Relaxed point defects in Al6MgSiAs8 (P-421m)

Each is one defect in a periodic cell, named by the atoms that it adds and removes. Nearby atoms may have rearranged, and its site needn't be the most stable one. Unless it was free, the lattice is the bulk crystal's, which may come from another functional.

One interstitial Si atom (Al48As64Mg8Si9, charge +3, atomic moments summing to 0.5 μB), relaxed in r2SCAN:
129
Lattice="11.4433 0 0 0 11.4433 0 0 0 22.4739" pbc="T T T"
Al 5.716 5.723 0.011
Al 2.862 8.576 0.013
Al 8.579 8.587 0.012
Al 5.725 11.439 0.011
Si 11.442 2.86 0.147
As 9.892 1.31 1.336
As 1.548 4.409 1.337
As 4.19 1.305 1.406
As 7.251 4.414 1.406
As 4.15 7.01 1.404
As 9.888 7.051 1.406
As 1.552 10.111 1.407
As 7.291 10.152 1.404
Mg 5.72 8.581 2.741
Mg 5.72 2.86 2.769
Mg 11.442 8.581 2.77
Mg 11.441 2.859 2.944
Si 8.576 5.726 2.858
Si 2.865 11.437 2.858
Si 2.919 5.78 2.97
Si 8.521 11.382 2.97
As 1.521 1.337 4.241
As 7.206 1.384 4.243
As 4.235 4.336 4.243
As 9.919 4.382 4.241
As 1.476 7.097 4.244
As 7.208 7.094 4.198
As 4.233 10.069 4.198
As 9.964 10.066 4.243
Al 5.733 5.734 5.641
Al 2.873 8.595 5.643
Al 8.567 8.568 5.642
Al 5.707 11.429 5.641
Al 2.861 2.855 5.664
Al 8.579 2.864 5.665
Al 11.438 5.723 5.662
Al 0.003 11.44 5.663
As 4.323 1.453 7.036
As 10.044 1.461 7.035
As 1.396 4.258 7.035
As 7.118 4.267 7.037
As 4.323 7.183 7.024
As 10.035 7.183 7.036
As 1.405 9.98 7.036
As 7.118 9.98 7.024
Al 2.862 5.723 8.404
Al 8.579 5.723 8.416
Al 2.862 11.44 8.416
Al 8.578 11.44 8.404
Al 5.72 2.86 8.484
Al 11.442 2.86 8.489
Al 5.72 8.582 8.48
Al 11.442 8.582 8.483
As 1.444 1.415 9.841
As 7.167 1.414 9.836
As 4.274 4.306 9.836
As 9.997 4.305 9.841
As 1.445 7.135 9.835
As 7.163 7.139 9.841
As 4.278 10.025 9.841
As 9.996 10.028 9.835
Al 2.86 2.863 11.241
Al 8.581 2.858 11.241
Al 0.001 5.722 11.241
Al 5.717 5.721 11.241
Al 2.86 8.579 11.24
Al 8.581 8.585 11.24
Al 5.724 11.442 11.241
Al 11.44 11.442 11.24
As 4.305 1.444 12.639
As 10.02 1.438 12.646
As 1.421 4.282 12.646
As 7.136 4.276 12.64
As 4.305 7.167 12.647
As 10.026 7.167 12.639
As 1.415 9.997 12.64
As 7.136 9.997 12.647
Al 2.864 5.725 14.005
Al 8.576 5.726 13.99
Al 2.865 11.437 13.99
Al 8.577 11.438 14.006
Al 5.72 2.86 14.067
Al 11.442 2.86 14.06
Al -0.001 8.581 14.067
Al 5.721 8.582 14.079
As 1.461 1.396 15.432
As 9.98 4.323 15.432
As 7.167 1.393 15.452
As 4.274 4.327 15.453
As 1.466 7.134 15.452
As 7.184 7.118 15.453
As 4.257 10.046 15.453
As 9.976 10.029 15.452
Al 2.872 2.849 16.802
Al 8.569 2.871 16.803
Al 5.726 5.73 16.849
Al 11.431 5.734 16.804
Al 2.869 8.587 16.848
Al 8.573 8.577 16.848
Al 0.01 11.429 16.804
Al 5.715 11.433 16.849
As 10.05 1.468 18.198
As 1.392 4.252 18.198
As 4.341 1.507 18.262
As 7.1 4.213 18.263
As 4.364 7.226 18.267
As 10.088 7.203 18.262
As 7.077 9.937 18.267
As 1.353 9.96 18.263
Si -0.001 2.86 19.428
Si 5.72 2.86 19.605
Si 5.72 8.581 19.636
Si 11.442 8.582 19.604
Mg 2.867 5.728 19.684
Mg 8.486 5.816 19.667
Mg 2.956 11.347 19.667
Mg 8.574 11.435 19.684
As 7.009 1.507 21.043
As 1.295 1.563 21.026
As 4.431 4.212 21.043
As 10.145 4.155 21.026
As 1.351 7.293 21.043
As 10.09 9.87 21.043
As 7.02 7.283 21.129
As 4.421 9.879 21.13
Al 3.005 2.868 22.451
Al 8.435 2.851 22.451
Al 0.007 5.866 22.45
Al 11.434 11.296 22.451

As in place of one Mg atom (Al48As65Mg7Si8, charge +3), relaxed in r2SCAN:
128
Lattice="11.4433 0 0 0 11.4433 0 0 0 22.4739" pbc="T T T"
As 4.199 1.329 1.368
As 9.93 1.348 1.416
As 1.51 4.372 1.417
As 7.242 4.391 1.368
As 4.1 6.963 1.382
As 9.911 7.061 1.368
As 1.531 10.103 1.368
As 7.342 10.202 1.383
Mg 5.721 2.86 2.738
Si 8.574 5.729 2.733
Mg 0 8.581 2.738
Mg 5.721 8.582 2.672
Si 2.867 11.436 2.734
As -0.001 2.859 2.766
Si 8.591 0.009 2.935
Si 2.852 5.712 2.934
As 1.468 1.391 4.195
As 7.197 1.378 4.219
As 4.245 4.342 4.219
As 9.974 4.329 4.193
As 1.482 7.106 4.219
As 7.246 7.058 4.17
As 4.196 10.107 4.17
As 9.96 10.057 4.219
Al 5.732 5.733 5.613
Al 2.873 8.593 5.613
Al 8.57 8.571 5.614
Al 5.711 11.43 5.614
Al 8.564 2.788 5.661
Al 2.879 2.932 5.661
Al 0.072 5.739 5.661
Al 11.37 11.424 5.661
As 4.298 1.442 6.997
As 7.145 4.277 6.996
As 4.331 7.191 7.002
As 10.026 7.159 6.997
As 1.417 10.006 6.996
As 7.111 9.972 7.003
As 10.042 1.459 7.057
As 1.401 4.262 7.057
Al 2.858 0.001 8.42
Al 5.721 2.86 8.448
Al 2.881 5.742 8.412
Al 8.584 5.719 8.42
Al 0 8.582 8.448
Al 8.562 11.422 8.411
Al 0 2.86 8.515
Al 5.721 8.581 8.476
As 1.448 1.413 9.847
As 7.154 1.415 9.818
As 4.288 4.305 9.819
As 9.994 4.308 9.846
As 1.445 7.149 9.819
As 7.165 7.139 9.833
As 4.278 10.026 9.833
As 9.998 10.015 9.819
Al 5.72 0.001 11.248
Al 2.869 2.866 11.249
Al 8.573 2.854 11.248
Al 0.004 5.729 11.248
Al 5.723 5.72 11.248
Al 2.859 8.584 11.248
Al 8.583 8.58 11.248
Al 11.438 11.435 11.247
As 4.307 1.446 12.647
As 10.022 1.439 12.644
As 1.421 4.282 12.645
As 7.136 4.275 12.646
As 4.302 7.163 12.644
As 10.029 7.167 12.646
As 1.414 9.997 12.646
As 7.141 10.001 12.645
Al 2.86 0 14.01
Al 8.582 -0.001 14.021
Al 2.861 5.722 14.021
Al 8.582 5.721 14.01
Al -0.001 2.86 14.086
Al 5.721 2.861 14.092
Al 0 8.582 14.092
Al 5.721 8.582 14.085
As 1.463 1.396 15.459
As 7.179 1.4 15.465
As 4.262 4.32 15.465
As 9.979 4.325 15.459
As 1.46 7.123 15.465
As 7.183 7.12 15.456
As 4.26 10.044 15.455
As 9.982 10.041 15.465
Al 2.865 2.854 16.855
Al 8.577 2.867 16.854
Al 5.722 5.726 16.855
Al 11.436 5.726 16.855
Al 2.865 8.583 16.855
Al 8.577 8.582 16.856
Al 0.005 11.438 16.855
Al 5.72 11.438 16.856
As 4.36 1.486 18.278
As 10.077 1.495 18.253
As 1.365 4.226 18.254
As 7.082 4.235 18.277
As 4.361 7.222 18.27
As 10.068 7.221 18.278
As 1.374 9.942 18.277
As 7.08 9.942 18.271
Si -0.001 2.86 19.589
Si 5.721 2.861 19.622
Si 5.72 8.582 19.63
Si 11.442 8.582 19.623
Mg 8.581 0 19.683
Mg 2.86 5.721 19.683
Mg 8.559 5.744 19.72
Mg 2.882 11.42 19.72
As 10.126 4.176 21.05
As 1.316 1.545 21.05
As 7.056 1.537 21.08
As 4.385 4.183 21.08
As 1.321 7.245 21.08
As 7.024 7.278 21.116
As 4.417 9.886 21.117
As 10.119 9.919 21.08
Al 2.877 2.795 22.418
Al 8.564 2.926 22.416
Al 11.375 5.738 22.417
Al 2.854 8.561 22.45
Al 0.066 11.426 22.417
Al 5.742 0.005 22.453
Al 5.7 5.715 22.452
Al 8.587 8.603 22.45

Mg in place of one As atom (Al48As63Mg9Si8, charge +1), loosely relaxed in r2SCAN:
128
Lattice="11.4433 0 0 0 11.4433 0 0 0 22.4739" pbc="T T T"
Al 8.544 2.789 0.027
Al 8.55 8.558 0.024
Al 5.701 11.405 0.024
Al 11.368 11.402 0.035
Al 5.685 5.684 0.083
Al 2.817 8.54 0.079
Mg 2.346 5.205 0.56
As 4.161 1.31 1.411
As 10.03 1.451 1.45
As 7.264 4.372 1.409
As 9.893 7.015 1.402
As 1.512 10.123 1.41
As 7.314 10.172 1.403
As 4.058 6.917 1.523
Mg 0.468 3.343 2.467
Mg 5.733 8.593 2.737
Si 8.655 0.07 2.847
Mg 5.692 2.88 2.789
Mg 0.019 8.54 2.784
Si 2.836 0.004 2.857
Si 8.587 5.702 2.855
Si 2.68 5.517 3.168
As 1.489 1.493 4.11
As 10.069 4.352 4.114
As 7.241 1.392 4.2
As 7.23 7.097 4.199
As 4.235 10.09 4.197
As 9.98 10.098 4.197
As 4.31 4.341 4.37
As 1.489 7.154 4.356
Al 5.748 0.011 5.603
Al 0.023 0.076 5.558
Al 8.661 2.879 5.561
Al 8.597 8.608 5.601
Al 2.89 2.834 5.663
Al 11.422 5.746 5.66
Al 5.786 5.754 5.682
Al 2.894 8.636 5.675
As 4.346 1.433 7.042
As 10.059 1.472 7.008
As 1.403 4.26 7.029
As 7.207 4.27 7.011
As 4.348 7.206 7.048
As 10.02 7.204 7.038
As 7.132 9.99 7.012
As 1.412 10.06 7.007
Al 2.873 0.012 8.421
Al 8.594 0.01 8.375
Al 5.761 2.87 8.439
Al 2.869 5.728 8.384
Al 8.602 5.731 8.422
Al 0.011 8.618 8.437
Al 0.008 2.864 8.469
Al 5.741 8.599 8.485
As 1.447 1.424 9.848
As 7.175 1.415 9.828
As 4.294 4.304 9.813
As 10.011 4.304 9.849
As 7.171 7.14 9.85
As 1.445 7.152 9.814
As 10.001 10.035 9.826
As 4.281 10.028 9.851
Al 5.727 0.004 11.24
Al 11.442 0 11.241
Al 2.871 2.868 11.233
Al 8.584 2.858 11.241
Al 0.008 5.73 11.234
Al 5.718 5.719 11.239
Al 2.859 8.577 11.239
Al 8.59 8.587 11.24
As 4.299 1.44 12.646
As 1.418 4.278 12.645
As 7.13 4.269 12.649
As 10.023 7.159 12.648
As 1.41 9.99 12.649
As 7.135 9.994 12.649
As 10.018 1.435 12.654
As 4.295 7.155 12.653
Al 2.852 5.713 14.019
Al 8.57 5.718 14.01
Al 2.857 11.432 14.009
Al 8.573 11.433 14.019
Al 5.71 2.852 14.086
Al 11.436 2.855 14.081
Al 5.714 8.575 14.086
Al 11.434 8.572 14.086
As 1.446 1.379 15.458
As 7.154 1.379 15.463
As 4.241 4.304 15.466
As 9.961 4.309 15.46
As 1.442 7.104 15.466
As 7.166 7.109 15.469
As 4.247 10.029 15.468
As 9.96 10.016 15.463
Al 8.547 2.845 16.846
Al 11.425 11.411 16.846
Al 2.843 2.834 16.856
Al 5.692 5.712 16.858
Al 11.415 5.709 16.858
Al 2.848 8.558 16.858
Al 8.555 8.572 16.877
Al 5.708 11.418 16.877
As 10.025 1.445 18.225
As 4.328 1.469 18.283
As 1.329 4.192 18.252
As 7.044 4.209 18.264
As 4.337 7.202 18.284
As 10.05 7.196 18.282
As 1.344 9.909 18.265
As 7.056 9.92 18.305
Si 5.705 2.826 19.631
Si 11.384 2.812 19.558
Si 11.406 8.569 19.637
Mg 2.819 5.699 19.675
Mg 8.492 5.746 19.705
Si 5.689 8.555 19.675
Mg 2.874 11.357 19.707
Mg 8.555 11.422 19.739
As 1.196 1.406 20.971
As 9.975 4.067 20.962
As 6.987 1.503 21.102
As 4.335 4.15 21.118
As 1.272 7.199 21.125
As 6.976 7.228 21.147
As 4.36 9.84 21.147
As 10.08 9.858 21.101
Al 2.831 2.546 22.273
Al 11.161 5.641 22.312

Mg in place of one As atom (Al48As63Mg9Si8, charge +3), loosely relaxed in r2SCAN:
128
Lattice="11.4433 0 0 0 11.4433 0 0 0 22.4739" pbc="T T T"
Al 8.562 8.573 0.023
Al 5.713 11.422 0.022
Al 8.529 2.83 0.087
Al 2.881 2.869 0.07
Al 0.009 5.741 0.069
Al 11.415 11.389 0.086
As 4.199 1.306 1.405
As 9.899 1.315 1.421
As 1.549 4.41 1.422
As 7.216 4.422 1.381
As 4.18 7.039 1.402
As 9.89 7.058 1.405
As 1.563 10.075 1.382
As 7.273 10.133 1.393
Mg 5.728 8.587 2.744
Mg 0.006 2.864 2.769
Mg 5.724 2.853 2.778
Si 8.563 5.73 2.841
Mg 11.438 8.582 2.778
Si 2.871 11.422 2.841
Si 2.87 5.729 2.859
Si 8.58 11.44 2.868
As 1.507 1.358 4.195
As 7.226 1.372 4.219
As 4.238 4.368 4.214
As 9.942 4.366 4.195
As 1.509 7.096 4.216
As 7.217 7.103 4.207
As 4.245 10.077 4.207
As 9.956 10.085 4.218
Al 0.012 0.009 5.61
Al 5.731 0.006 5.613
Al 2.874 2.86 5.6
Al 8.595 2.87 5.611
Al 0.002 5.731 5.602
Al 5.733 5.734 5.613
Al 2.876 8.592 5.613
Al 8.59 8.59 5.613
As 4.335 1.472 7.016
As 10.058 1.473 7.017
As 1.418 4.276 7.008
As 7.138 4.275 7.015
As 4.337 7.195 7.022
As 10.056 7.193 7.015
As 1.416 9.997 7.015
As 7.137 9.996 7.021
Al 2.878 0.012 8.371
Al 8.598 0.014 8.377
Al 0.019 2.879 8.441
Al 5.74 2.874 8.448
Al 2.878 5.738 8.377
Al 8.596 5.737 8.371
Al 0.015 8.599 8.448
Al 5.739 8.597 8.456
As 1.468 1.437 9.82
As 7.185 1.434 9.834
As 4.306 4.326 9.833
As 10.022 4.328 9.821
As 1.467 7.166 9.833
As 7.194 7.157 9.831
As 10.019 10.046 9.833
As 4.299 10.053 9.83
Al 0.019 0.035 11.206
Al 5.749 0.011 11.225
Al 2.892 2.871 11.204
Al 8.618 2.877 11.204
Al 5.753 5.747 11.22
Al 0.013 5.751 11.205
Al 2.888 8.613 11.22
Al 8.597 8.609 11.224
As 10.039 1.456 12.65
As 1.443 4.301 12.61
As 7.202 4.302 12.643
As 4.335 7.194 12.636
As 1.442 10.06 12.644
As 4.336 1.474 12.651
As 10.058 7.194 12.651
As 7.164 10.022 12.658
Al 2.88 5.74 13.944
Al 8.601 0.018 14.018
Al 0.032 2.891 13.998
Al 5.802 2.865 14.049
Al 8.579 5.8 13.993
Al 0.005 8.659 14.049
Al 2.941 11.439 13.991
Al 5.745 8.605 14.076
As 4.352 4.4 15.389
As 1.541 7.212 15.391
As 1.462 1.447 15.512
As 7.209 1.411 15.485
As 10.032 4.321 15.512
As 7.203 7.154 15.482
As 4.294 10.063 15.482
As 9.995 10.069 15.484
Al 3.252 2.715 16.659
Al 11.298 6.112 16.66
Al 8.527 2.871 16.932
Al 5.753 5.764 16.889
Al 2.906 8.612 16.89
Al 8.567 8.626 16.883
Al 0.012 11.385 16.932
Al 5.765 11.426 16.884
Mg 0.393 3.252 17.285
As 4.396 1.456 18.332
As 10.084 1.499 18.347
As 7.071 4.25 18.303
As 4.287 7.145 18.282
As 10.039 7.257 18.332
As 1.39 9.929 18.303
As 7.045 9.904 18.308
Mg 2.601 5.461 19.479
Si 5.722 2.881 19.683
Si 5.667 8.526 19.681
Si 0.022 8.581 19.685
Mg 8.562 5.708 19.779
Mg 2.848 11.421 19.779
Mg 8.515 11.375 19.816
Si 11.382 2.8 19.929
As 4.294 4.191 21.01
As 1.332 7.155 21.011
As 7.023 1.551 21.109
As 7.02 7.247 21.101
As 4.388 9.879 21.101
As 10.134 9.883 21.11
As 1.347 1.492 21.194
As 10.074 4.207 21.195
Al 5.651 5.719 22.448
Al 2.86 8.51 22.449

Mg in place of one As atom (Al48As63Mg9Si8, charge -1), loosely relaxed in r2SCAN:
128
Lattice="11.4433 0 0 0 11.4433 0 0 0 22.4739" pbc="T T T"
Al 8.563 2.806 0.002
Al 11.389 11.424 0.002
Al 2.727 2.625 0.108
Al 11.203 5.587 0.11
Al 5.661 5.652 0.05
Al 2.793 8.521 0.052
Mg 2.315 5.181 0.578
As 4.236 1.221 1.398
As 10.044 1.462 1.432
As 7.261 4.379 1.405
As 9.802 7.098 1.399
As 1.519 10.121 1.404
As 7.302 10.163 1.388
As 4.058 6.916 1.497
Mg 0.628 3.489 2.268
Mg 5.718 8.58 2.711
Si 8.664 0.08 2.806
Mg 5.673 2.871 2.751
Si 8.578 5.729 2.845
Mg 0.013 8.531 2.75
Si 2.868 11.439 2.844
Si 2.671 5.529 3.145
As 1.495 1.527 4.049
As 10.109 4.355 4.049
As 7.258 1.409 4.182
As 7.217 7.108 4.211
As 4.247 10.079 4.212
As 9.993 10.116 4.182
As 4.319 4.359 4.355
As 1.501 7.178 4.355
Al 0.051 0.108 5.511
Al 8.692 2.91 5.511
Al 5.766 0.022 5.577
Al 2.894 2.84 5.619
Al 11.424 5.753 5.619
Al 8.606 8.624 5.576
Al 5.786 5.758 5.676
Al 2.897 8.646 5.676
As 4.356 1.445 7.022
As 10.074 1.489 6.983
As 1.414 4.273 7.008
As 7.226 4.276 6.998
As 10.03 7.215 7.022
As 7.146 10.005 7.005
As 1.416 10.085 6.999
As 4.352 7.212 7.054
Al 2.884 0.029 8.403
Al 8.611 0.029 8.353
Al 0.019 2.879 8.445
Al 5.773 2.879 8.415
Al 2.873 5.733 8.372
Al 8.612 5.744 8.403
Al 0.02 8.632 8.416
Al 5.753 8.611 8.471
As 1.457 1.438 9.838
As 7.188 1.428 9.816
As 4.307 4.31 9.802
As 10.021 4.317 9.838
As 1.45 7.166 9.804
As 7.182 7.15 9.842
As 4.29 10.041 9.841
As 10.012 10.049 9.815
Al 0.012 0.01 11.233
Al 5.738 0.016 11.23
Al 2.884 2.876 11.224
Al 8.594 2.872 11.232
Al 0.016 5.743 11.225
Al 5.728 5.726 11.23
Al 2.867 8.588 11.231
Al 8.601 8.599 11.229
As 4.31 1.446 12.641
As 10.029 1.446 12.644
As 1.428 4.287 12.628
As 7.139 4.277 12.647
As 4.303 7.163 12.641
As 10.029 7.17 12.641
As 1.418 9.998 12.646
As 7.144 10.003 12.639
Al 2.857 5.717 14.013
Al 8.581 5.725 14.016
Al 2.865 11.441 14.016
Al 8.583 11.442 14.016
Al 0.008 2.867 14.075
Al 5.719 2.856 14.092
Al 5.722 8.582 14.081
Al 11.439 8.579 14.091
As 1.453 1.395 15.453
As 7.172 1.385 15.46
As 4.24 4.304 15.457
As 9.979 4.313 15.452
As 1.444 7.101 15.456
As 7.168 7.117 15.462
As 4.256 10.028 15.462
As 9.969 10.031 15.461
Al 2.845 2.844 16.88
Al 8.57 2.853 16.86
Al 5.696 5.706 16.858
Al 11.428 5.705 16.879
Al 2.845 8.555 16.859
Al 8.567 8.573 16.88
Al 5.713 11.427 16.879
Al 11.436 11.431 16.862
As 10.055 1.473 18.247
As 7.057 4.214 18.244
As 1.353 9.916 18.245
As 4.343 1.474 18.275
As 1.339 4.199 18.282
As 4.317 7.177 18.277
As 10.058 7.202 18.275
As 7.057 9.917 18.294
Si 11.406 2.822 19.647
Si 5.697 2.857 19.645
Si 11.44 8.557 19.646
Mg 8.516 5.728 19.707
Si 5.678 8.539 19.654
Mg 2.868 11.376 19.707
Mg 8.569 11.43 19.734
Mg 2.826 5.687 19.76
As 1.271 1.416 21.002
As 9.998 4.13 21.001
As 6.997 1.504 21.087
As 6.964 7.215 21.116
As 4.354 9.825 21.117
As 10.088 9.858 21.088
As 4.31 4.069 21.174
As 1.208 7.169 21.177
Al 8.514 8.575 22.465
Al 5.714 11.375 22.465

Mg in place of one As atom (Al48As63Mg9Si8, charge -3), loosely relaxed in r2SCAN:
128
Lattice="11.4433 0 0 0 11.4433 0 0 0 22.4739" pbc="T T T"
As 4.19 1.323 1.384
As 9.907 1.33 1.382
As 1.529 4.392 1.377
As 7.272 4.41 1.387
As 4.181 7.046 1.386
As 9.91 7.053 1.387
As 1.549 10.133 1.385
As 7.261 10.123 1.382
Mg 0.003 2.864 2.748
Mg 5.73 2.871 2.741
Mg 0.005 8.599 2.744
Mg 5.725 8.585 2.742
Si 2.874 0.009 2.831
Si 8.584 0.01 2.821
Si 2.852 5.722 2.813
Si 8.593 5.734 2.832
As 1.518 1.39 4.205
As 7.232 1.388 4.203
As 4.236 4.376 4.19
As 9.973 4.378 4.208
As 1.507 7.105 4.192
As 7.235 7.108 4.206
As 4.247 10.095 4.207
As 9.962 10.102 4.204
Al 0.022 0.023 5.609
Al 5.737 0.023 5.62
Al 2.888 2.886 5.622
Al 8.605 2.884 5.608
Al 0.025 5.745 5.621
Al 5.726 5.736 5.606
Al 2.878 8.594 5.609
Al 8.608 8.603 5.62
As 4.342 1.481 7.029
As 10.073 1.491 7.022
As 1.438 4.297 7.029
As 7.133 4.276 6.988
As 4.343 7.205 7.015
As 10.066 7.206 7.021
As 1.417 10.004 6.997
As 7.149 10.012 7.015
Al 2.876 0.009 8.396
Al 8.615 0.027 8.398
Al 8.599 5.728 8.377
Al 2.897 5.755 8.44
Al 0.033 2.897 8.478
Al 5.755 2.894 8.467
Al 0.035 8.611 8.467
Al 5.75 8.608 8.469
As 7.211 1.45 9.834
As 4.366 4.352 9.826
As 1.494 7.221 9.828
As 7.218 7.177 9.821
As 4.321 10.069 9.834
As 10.036 10.065 9.834
As 1.538 1.485 9.896
As 10.072 4.407 9.887
Al 5.761 0.031 11.25
Al 8.608 8.623 11.249
Al 8.603 2.898 11.279
Al 5.744 5.817 11.274
Al 2.974 8.57 11.285
Al 0.049 11.439 11.282
Al 3.01 3.122 11.498
Al 0.262 5.878 11.516
Mg 0.315 3.191 11.633
As 7.137 10.007 12.635
As 4.368 1.426 12.668
As 10.063 1.451 12.749
As 7.143 4.296 12.667
As 4.239 7.058 12.714
As 10.003 7.234 12.671
As 1.448 9.98 12.669
Al 1.928 4.817 13.293
Al 2.873 0.009 14.027
Al 8.599 5.732 14.027
Al 5.676 8.529 14.018
Al 5.692 2.893 14.149
Al 8.564 11.412 14.05
Al 0.036 8.54 14.155
Al 0.179 3.055 14.317
As 4.082 4.381 15.275
As 1.515 6.929 15.3
As 7.172 1.388 15.486
As 7.15 7.111 15.455
As 4.25 10.005 15.453
As 9.977 10.028 15.491
As 1.473 1.331 15.554
As 9.91 4.341 15.564
Al 5.609 5.654 16.744
Al 2.918 2.875 16.818
Al 0.011 5.774 16.839
Al 2.788 8.476 16.761
Al 8.54 2.851 16.908
Al 8.56 8.555 16.862
Al 5.694 11.416 16.856
Al 11.429 11.406 16.908
As 1.364 4.218 18.241
As 4.332 7.194 18.224
As 4.347 1.482 18.283
As 10.067 1.491 18.292
As 7.006 4.22 18.256
As 10.059 7.208 18.291
As 1.361 9.889 18.264
As 7.073 9.936 18.271
Si 0.008 2.869 19.619
Si 5.699 2.852 19.642
Si 5.696 8.553 19.602
Si 11.431 8.57 19.64
Mg 2.845 5.718 19.692
Mg 8.537 5.701 19.684
Mg 2.832 11.419 19.691
Mg 8.565 11.434 19.725
As 1.317 1.541 21.077
As 7.033 1.546 21.096
As 4.384 4.181 21.09
As 10.114 4.189 21.058
As 1.312 7.256 21.093
As 7.028 7.259 21.081
As 4.392 9.894 21.063
As 10.122 9.9 21.09
Al 0.001 0.003 22.465
Al 2.855 2.856 22.467
Al 8.589 2.869 22.461
Al 5.718 5.718 22.468
Al 11.435 5.714 22.462
Al 2.861 8.583 22.462
Al 8.575 8.577 22.465
Al 5.717 11.431 22.46

Mg in place of one As atom (Al48As63Mg9Si8, charge +2, atomic moments summing to 0.4 μB), loosely relaxed in r2SCAN:
128
Lattice="11.4433 0 0 0 11.4433 0 0 0 22.4739" pbc="T T T"
Al 8.556 8.565 0.015
Al 5.706 11.416 0.014
Al 8.518 2.829 0.093
Al 2.874 2.853 0.056
Al 11.437 5.734 0.056
Al 11.413 11.378 0.093
As 4.196 1.299 1.408
As 9.884 1.301 1.429
As 1.547 4.406 1.416
As 7.193 4.41 1.393
As 4.177 7.036 1.396
As 9.884 7.056 1.408
As 1.551 10.052 1.392
As 7.263 10.123 1.392
Mg 5.721 8.58 2.74
Mg 5.71 2.847 2.785
Mg 0 2.859 2.754
Si 8.551 5.724 2.832
Mg 11.431 8.57 2.786
Si 2.865 11.41 2.833
Si 2.865 5.724 2.852
Si 8.571 11.43 2.868
As 1.501 1.352 4.189
As 7.22 1.367 4.223
As 4.229 4.364 4.219
As 9.937 4.36 4.19
As 1.505 7.088 4.22
As 7.214 7.101 4.209
As 4.242 10.072 4.209
As 9.951 10.079 4.223
Al 0.009 0.007 5.608
Al 5.726 0.002 5.614
Al 2.866 2.855 5.597
Al 8.592 2.868 5.608
Al 5.729 5.73 5.61
Al 11.441 5.724 5.598
Al 2.871 8.588 5.611
Al 8.587 8.586 5.614
As 4.331 1.471 7.015
As 10.058 1.474 7.017
As 1.416 4.273 7.006
As 7.137 4.274 7.015
As 4.334 7.193 7.021
As 10.056 7.19 7.014
As 1.415 9.996 7.015
As 7.133 9.993 7.022
Al 2.875 0.013 8.374
Al 8.597 0.013 8.376
Al 0.02 2.879 8.443
Al 5.739 2.872 8.45
Al 2.875 5.736 8.379
Al 8.597 5.735 8.374
Al 0.013 8.598 8.449
Al 5.735 8.595 8.457
As 1.468 1.441 9.821
As 7.188 1.434 9.832
As 4.307 4.327 9.832
As 10.025 4.327 9.821
As 1.467 7.166 9.833
As 7.195 7.159 9.828
As 10.02 10.048 9.832
As 4.3 10.055 9.827
Al 0.021 0.037 11.211
Al 5.748 0.015 11.229
Al 2.891 2.876 11.213
Al 8.62 2.879 11.21
Al 0.017 5.749 11.214
Al 5.759 5.746 11.223
Al 2.887 8.619 11.222
Al 8.6 8.608 11.227
As 4.338 1.477 12.65
As 1.448 4.306 12.623
As 7.21 4.306 12.64
As 4.344 7.203 12.624
As 10.061 7.198 12.65
As 1.447 10.069 12.641
As 10.042 1.459 12.65
As 7.166 10.024 12.654
Al 2.929 0.017 14.009
Al 8.603 0.019 14.023
Al 0.031 2.89 14.022
Al 5.809 2.868 14.048
Al 2.896 5.755 13.95
Al 8.6 5.79 14.009
Al 0.009 8.668 14.049
Al 5.749 8.609 14.081
As 4.383 4.41 15.366
As 1.551 7.241 15.367
As 7.217 1.419 15.485
As 1.473 1.458 15.519
As 10.042 4.333 15.518
As 7.215 7.16 15.478
As 4.301 10.074 15.478
As 10.004 10.077 15.485
Al 3.188 2.842 16.706
Al 11.424 6.049 16.706
Al 5.761 0.002 16.887
Al 8.551 2.872 16.939
Al 5.759 5.774 16.888
Al 2.915 8.618 16.888
Al 8.586 8.62 16.887
Al 0.013 11.41 16.94
Mg 0.423 3.283 17.34
As 4.376 1.488 18.308
As 7.076 4.252 18.303
As 4.271 7.13 18.288
As 10.072 7.236 18.309
As 1.393 9.935 18.304
As 7.048 9.907 18.302
As 10.1 1.516 18.36
Mg 2.522 5.381 19.389
Si 5.714 2.881 19.678
Si 5.663 8.523 19.667
Si 0.021 8.573 19.679
Mg 2.844 0.006 19.778
Mg 8.59 5.703 19.778
Mg 8.533 11.393 19.795
Si 0.012 2.871 19.933
As 4.27 4.196 20.99
As 1.337 7.13 20.99
As 7.016 1.545 21.107
As 7.016 7.239 21.091
As 4.379 9.875 21.091
As 10.128 9.874 21.108
As 1.326 1.471 21.227
As 10.055 4.184 21.226
Al 5.641 5.707 22.436
Al 2.848 8.5 22.436
